Relaxed point defects in BaKTaPdO6 (R3m)

Each is one defect in a periodic cell, named by the atoms that it adds and removes. Nearby atoms may have rearranged, and its site needn't be the most stable one. Unless it was free, the lattice is the bulk crystal's, which may come from another functional.

One O vacancy (Ba12K12O71Pd12Ta12), relaxed in r2SCAN+rVV10:
119
Lattice="11.358 0 0 -5.679 9.8363 0 22.716 -13.1151 14.2903" pbc="T T T"
Pd 0.012 -0.001 0
Pd -2.834 4.915 0.002
Pd 2.846 4.908 0
Ba 8.501 1.631 1.206
Ba -0.001 6.577 1.206
Ba 5.667 6.564 1.221
O 10.045 -0.752 1.317
O 12.666 -0.76 1.342
O 4.338 -0.745 1.292
O 5.653 1.534 1.292
O 11.356 1.514 1.329
Ba 2.82 1.65 1.3
O 1.527 4.163 1.329
O 4.151 4.166 1.342
O 7.204 4.164 1.325
O 9.826 4.163 1.336
O 2.834 6.431 1.317
O 8.514 6.434 1.325
O 6.992 -0.758 1.377
Pd 5.654 0.015 2.61
Pd 11.347 0.003 2.643
Pd 2.832 4.927 2.643
Pd 8.51 4.923 2.642
Ba 14.193 -1.635 3.548
Ba 5.673 3.28 3.548
Ba 8.501 -1.629 3.552
Ba 11.345 3.287 3.558
O 5.657 -1.681 3.694
O 11.344 -1.688 3.708
O 4.188 0.861 3.692
O 7.124 0.859 3.694
O 9.874 0.851 3.693
O 12.811 0.853 3.706
O 2.827 3.234 3.706
O 8.507 3.233 3.704
O 1.361 5.778 3.693
O 4.295 5.774 3.708
O 7.041 5.771 3.7
O 9.972 5.771 3.704
Ta 11.351 -3.274 4.922
Ta 17.027 -3.27 4.914
Ta 8.506 1.644 4.914
Ta 14.191 1.643 4.929
O 11.349 -4.929 5.982
K 14.196 -4.917 5.991
O 17.03 -4.924 5.972
K 19.869 -4.913 5.998
O 9.919 -2.448 5.986
O 12.783 -2.446 5.982
O 15.596 -2.437 5.973
O 18.464 -2.445 5.976
O 8.51 -0.013 5.976
K 11.349 0.004 5.998
O 14.183 -0.007 5.988
K 17.029 0.005 5.986
O 7.069 2.466 5.973
O 9.94 2.468 5.972
O 12.752 2.474 5.967
O 15.616 2.475 5.988
Ta 17.04 -6.559 7.234
Ta 22.716 -6.551 7.237
Ta 14.192 -1.643 7.237
Ta 19.872 -1.637 7.229
O 12.794 -5.751 8.251
O 15.628 -5.744 8.267
O 18.463 -5.742 8.261
O 21.313 -5.719 8.299
O 14.217 -3.286 8.251
O 19.873 -3.273 8.278
O 9.932 -0.819 8.278
O 12.769 -0.844 8.299
O 15.612 -0.815 8.272
O 18.451 -0.817 8.271
O 11.365 1.636 8.261
O 17.03 1.642 8.272
K 11.348 -3.273 8.387
K 17.033 -3.28 8.353
K 8.517 1.643 8.353
K 14.193 1.642 8.364
Ta 14.199 -4.919 9.478
Ta 19.872 -4.912 9.496
Ta 11.35 0.001 9.496
Ta 17.033 0.002 9.481
O 24.17 -4.118 10.49
O 18.419 -9.032 10.573
O 21.333 -9.038 10.57
O 24.099 -9.039 10.568
O 27.01 -8.999 10.551
O 19.871 -6.518 10.573
O 25.546 -6.511 10.58
O 15.572 -4.113 10.58
O 18.459 -4.137 10.551
O 21.18 -4.092 10.647
O 17.037 -1.596 10.568
O 22.652 -1.542 10.647
K 19.848 -1.623 10.741
K 17.029 -6.553 10.791
K 22.717 -6.544 10.803
K 14.186 -1.647 10.803
Pd 19.883 -8.201 11.643
Pd 25.558 -8.197 11.643
Pd 17.039 -3.281 11.643
Pd 22.687 -3.262 11.692
Ba 22.731 -9.845 13.011
Ba 28.438 -9.789 13.014
O 19.887 -9.697 12.976
O 25.588 -9.717 12.972
O 21.181 -7.455 12.976
O 24.261 -7.463 12.981
O 18.582 -7.45 12.976
O 26.855 -7.447 12.977
Ba 19.857 -4.979 13.014
Ba 25.54 -4.909 12.996
O 17.037 -4.779 12.977
O 22.69 -4.778 12.971
O 15.754 -2.525 12.981
O 18.37 -2.546 12.972
O 24.002 -2.506 12.971
Pd 22.687 -3.262 14.224
